Relaxed crystal structures

VO2 (C2/c), relaxed in r2SCAN+U:
{"group": "C2/c", "cell": {"a": 5.586, "b": 8.249, "c": 6.213, "beta": 91.24}, "sites": [["V", "4a", 0, 0, 0], ["V", "4e", 0, 0.3569, 0.25], ["O", "8f", 0.0005, 0.2366, 0.0352], ["O", "8f", 0.2347, 0.0234, 0.7461]]}

VO2 (C2/c), relaxed in r2SCAN:
{"group": "C2/c", "cell": {"a": 5.572, "b": 8.231, "c": 6.186, "beta": 91.12}, "sites": [["V", "4a", 0, 0, 0], ["V", "4e", 0, 0.3565, 0.25], ["O", "8f", 0.0003, 0.235, 0.0346], ["O", "8f", 0.2336, 0.0233, 0.747]]}

SrV2O5 (C2/c), relaxed in r2SCAN+U:
{"group": "C2/c", "cell": {"a": 6.894, "b": 9.154, "c": 7.179, "beta": 112.78}, "sites": [["Sr", "4e", 0, 0.1756, 0.25], ["V", "4b", 0, 0.5, 0], ["V", "4e", 0, 0.816, 0.25], ["O", "4e", 0, 0.4429, 0.25], ["O", "8f", 0.1859, 0.0705, 0.9114], ["O", "8f", 0.3979, 0.2099, 0.3899]]}

SrV2O5 (P212121), relaxed in r2SCAN+U:
{"group": "P2_12_12_1", "cell": {"a": 7.522, "b": 5.938, "c": 9.253}, "sites": [["Sr", "4a", 0.0721, 0.271, 0.4109], ["V", "4a", 0.4944, 0.002, 0.2479], ["V", "4a", 0.8353, 0.7409, 0.4606], ["O", "4a", 0.3715, 0.7463, 0.1714], ["O", "4a", 0.6587, 0.7573, 0.3376], ["O", "4a", 0.0116, 0.7014, 0.3518], ["O", "4a", 0.8368, 0.5037, 0.5688], ["O", "4a", 0.8644, 0.9896, 0.5541]]}

Sr2V2O5 (Pnma), relaxed in r2SCAN+U:
{"group": "Pnma", "cell": {"a": 5.48, "b": 15.806, "c": 5.672}, "sites": [["Sr", "8d", 0.4996, 0.1082, 0.0195], ["V", "4a", 0, 0, 0], ["V", "4c", 0.9631, 0.25, 0.9266], ["O", "8d", 0.2486, 0.9924, 0.2512], ["O", "8d", 0.0078, 0.1388, 0.0438], ["O", "4c", 0.6097, 0.25, 0.8725]]}

Sr2V2O5 (Ama2), relaxed in r2SCAN+U:
{"group": "Ama2", "cell": {"a": 15.942, "b": 7.864, "c": 7.853}, "sites": [["Sr", "8c", 0.108, 0.9903, 0.26], ["Sr", "8c", 0.1076, 0.51, 0.2491], ["V", "8c", -0.0001, 0.7498, 0.0049], ["V", "4b", 0.25, 0.7688, 0.9482], ["V", "4b", 0.25, 0.6912, 0.522], ["O", "4a", 0, 0, 0.0052], ["O", "4a", 0, 0, 0.502], ["O", "8c", 0.9923, 0.7486, 0.2547], ["O", "8c", 0.1387, 0.7417, 0.0301], ["O", "8c", 0.1379, 0.7643, 0.4862], ["O", "4b", 0.25, 0.6179, 0.7495], ["O", "4b", 0.25, 0.4938, 0.3686]]}

SrV2O5 (C2/c), relaxed in r2SCAN+U:
{"group": "C2/c", "cell": {"a": 13.356, "b": 5.596, "c": 12.416, "beta": 102.78}, "sites": [["Sr", "8f", 0.1399, 0.9172, 0.8017], ["V", "4a", 0, 0, 0], ["V", "4c", 0.25, 0.25, 0], ["V", "8f", 0.1016, 0.5349, 0.1422], ["O", "8f", 0.1369, 0.0667, 0.9874], ["O", "8f", 0.1819, 0.5284, 0.0539], ["O", "8f", 0.1834, 0.5091, 0.2676], ["O", "8f", 0.0203, 0.2882, 0.1226], ["O", "8f", 0.0443, 0.8134, 0.1403]]}

V2O3 (Pbcn), relaxed in r2SCAN+U:
{"group": "Pbcn", "cell": {"a": 7.4, "b": 5.071, "c": 5.243}, "sites": [["V", "8d", 0.1098, 0.7506, 0.0298], ["O", "8d", 0.8475, 0.6093, 0.1032], ["O", "4c", 0, 0.049, 0.25]]}
